Relaxed structures: Pm-3m RbAu(110) on P63/mmc MoS2(0001)

3 cells of RbAu(110) on 8 of MoS2(0001), with [1-10] along [1-100]; the film is strained by +4.6% and −3.9% in the plane and −1.0% along its normal. The learned potential PET-MAD placed the film on the substrate, for up to three pairs of terminations. DFT then relaxed up to 6 Å on each side of the interface, with the rest of the substrate held and the rest of the film rigid, and the same atoms of each slab alone.

The interface (24 Au, 32 Mo, 24 Rb and 64 S atoms), relaxed in r2SCAN+rVV10:
144
Lattice="0 5.4989 0 -12.6991 0 0 0 0 60.48" pbc="T T F"
S -11.113 0.918 7.897
S -7.938 0.918 7.897
S -4.763 0.918 7.897
S -1.589 0.918 7.897
S -9.525 3.667 7.897
S -6.351 3.667 7.897
S -3.176 3.667 7.897
S -0.001 3.667 7.897
Mo -9.527 1.833 9.452
Mo -6.352 1.833 9.452
Mo -3.177 1.833 9.452
Mo -0.002 1.833 9.452
Mo -11.114 4.583 9.452
Mo -7.939 4.583 9.452
Mo -4.764 4.583 9.452
Mo -1.59 4.583 9.452
S -11.114 0.918 11.008
S -7.939 0.918 11.008
S -4.764 0.918 11.008
S -1.589 0.918 11.008
S -9.526 3.668 11.008
S -6.352 3.668 11.008
S -3.177 3.668 11.008
S -0.002 3.668 11.008
S -9.524 1.833 14.058
S -6.349 1.833 14.058
S -3.175 1.833 14.058
S 0 1.833 14.058
S -11.112 4.582 14.058
S -7.937 4.582 14.058
S -4.762 4.582 14.058
S -1.587 4.582 14.058
Mo -11.112 0.916 15.614
Mo -7.937 0.916 15.614
Mo -4.762 0.916 15.614
Mo -1.587 0.916 15.614
Mo -9.524 3.666 15.614
Mo -6.349 3.666 15.614
Mo -3.175 3.666 15.614
Mo 0 3.666 15.614
S -9.524 1.833 17.169
S -6.349 1.833 17.169
S -3.175 1.833 17.169
S 0 1.833 17.169
S -11.112 4.582 17.169
S -7.937 4.582 17.169
S -4.762 4.582 17.169
S -1.587 4.582 17.169
S -11.112 0.916 20.259
S -7.937 0.916 20.259
S -4.762 0.916 20.259
S -1.587 0.916 20.259
S -9.524 3.666 20.259
S -6.349 3.666 20.259
S -3.175 3.666 20.259
S 0 3.666 20.259
Mo -9.524 1.833 21.815
Mo -6.349 1.833 21.815
Mo -3.175 1.833 21.815
Mo 0 1.833 21.815
Mo -11.112 4.582 21.815
Mo -7.937 4.582 21.815
Mo -4.762 4.582 21.815
Mo -1.587 4.582 21.815
S -11.112 0.916 23.37
S -7.937 0.916 23.37
S -4.762 0.916 23.37
S -1.587 0.916 23.37
S -9.524 3.666 23.37
S -6.349 3.666 23.37
S -3.175 3.666 23.37
S 0 3.666 23.37
S -12.691 1.832 26.461
S -9.52 1.833 26.461
S -6.346 1.845 26.457
S -3.165 1.843 26.458
S -11.106 4.58 26.471
S -7.936 4.585 26.463
S -4.755 4.588 26.455
S -1.576 4.584 26.464
Mo -11.106 0.922 28.02
Mo -7.933 0.922 28.013
Mo -4.756 0.921 28.005
Mo -1.577 0.922 28.014
Mo -12.695 3.654 28.026
Mo -9.514 3.657 28.026
Mo -6.34 3.679 28.019
Mo -3.172 3.677 28.019
S -9.509 1.833 29.587
S -6.335 1.849 29.563
S -3.178 1.847 29.565
S 0 1.832 29.591
S -11.106 4.571 29.575
S -7.933 4.585 29.579
S -4.755 4.597 29.582
S -1.578 4.582 29.577
Rb -6.787 0.46 32.546
Rb -2.543 0.482 32.545
Rb -11.021 0.577 32.522
Au -4.663 3.312 33.034
Au -8.921 3.368 33.026
Au -0.419 3.379 33.031
Au -4.665 5.243 35.25
Au -8.914 5.259 35.25
Au -0.423 5.262 35.255
Rb -11.018 2.597 35.605
Rb -6.791 2.587 35.591
Rb -2.544 2.589 35.596
Au -8.899 2.701 38.308
Au -4.666 2.701 38.308
Au -0.433 2.701 38.308
Rb -11.016 5.45 38.308
Rb -6.783 5.45 38.308
Rb -2.55 5.45 38.308
Rb -11.016 2.701 41.141
Rb -6.783 2.701 41.141
Rb -2.55 2.701 41.141
Au -8.899 5.45 41.141
Au -4.666 5.45 41.141
Au -0.433 5.45 41.141
Au -8.899 2.701 43.975
Au -4.666 2.701 43.975
Au -0.433 2.701 43.975
Rb -11.016 5.45 43.975
Rb -6.783 5.45 43.975
Rb -2.55 5.45 43.975
Rb -11.016 2.701 46.808
Rb -6.783 2.701 46.808
Rb -2.55 2.701 46.808
Au -8.899 5.45 46.808
Au -4.666 5.45 46.808
Au -0.433 5.45 46.808
Rb -11.023 5.454 49.553
Rb -6.79 5.454 49.553
Rb -2.557 5.454 49.553
Au -8.902 2.708 49.703
Au -4.669 2.708 49.703
Au -0.436 2.708 49.703
Au -8.908 5.464 52.214
Au -4.675 5.464 52.214
Au -0.442 5.464 52.214
Rb -11.02 2.71 52.524
Rb -6.787 2.71 52.524
Rb -2.554 2.71 52.524

The strained slab of Pm-3m RbAu(110) alone (24 Au and 24 Rb atoms), relaxed in r2SCAN+rVV10:
48
Lattice="0 5.4989 0 -12.6991 0 0 0 0 33.6" pbc="T T F"
Rb -11.012 0.422 6.802
Rb -6.779 0.422 6.806
Rb -2.544 0.423 6.801
Au -8.901 3.256 7.33
Au -4.665 3.257 7.331
Au -0.433 3.257 7.329
Au -8.897 5.3 9.54
Au -4.66 5.3 9.54
Au -0.429 5.3 9.537
Rb -11.012 2.618 9.88
Rb -6.78 2.62 9.879
Rb -2.544 2.619 9.88
Au -8.89 2.685 12.583
Au -4.657 2.685 12.583
Au -0.425 2.685 12.583
Rb -11.007 5.435 12.583
Rb -6.774 5.435 12.583
Rb -2.541 5.435 12.583
Rb -11.007 2.685 15.416
Rb -6.774 2.685 15.416
Rb -2.541 2.685 15.416
Au -8.89 5.435 15.416
Au -4.657 5.435 15.416
Au -0.425 5.435 15.416
Au -8.89 2.685 18.25
Au -4.657 2.685 18.25
Au -0.425 2.685 18.25
Rb -11.007 5.435 18.25
Rb -6.774 5.435 18.25
Rb -2.541 5.435 18.25
Rb -11.007 2.685 21.083
Rb -6.774 2.685 21.083
Rb -2.541 2.685 21.083
Au -8.89 5.435 21.083
Au -4.657 5.435 21.083
Au -0.425 5.435 21.083
Rb -11.014 5.439 23.828
Rb -6.781 5.439 23.828
Rb -2.548 5.439 23.828
Au -8.893 2.693 23.978
Au -4.66 2.693 23.978
Au -0.427 2.693 23.978
Au -8.899 5.448 26.489
Au -4.667 5.448 26.489
Au -0.433 5.448 26.489
Rb -11.011 2.694 26.799
Rb -6.778 2.694 26.799
Rb -2.545 2.694 26.799
